Relaxed crystal structures

Fe5Pt3 (Cmmm), relaxed in PBEsol:
{"group": "Cmmm", "cell": {"a": 7.439, "b": 7.458, "c": 3.738}, "sites": [["Fe", "2a", 0, 0, 0], ["Fe", "4e", 0.25, 0.25, 0], ["Fe", "4j", 0, 0.2522, 0.5], ["Pt", "2b", 0.5, 0, 0], ["Pt", "4h", 0.2401, 0, 0.5]]}
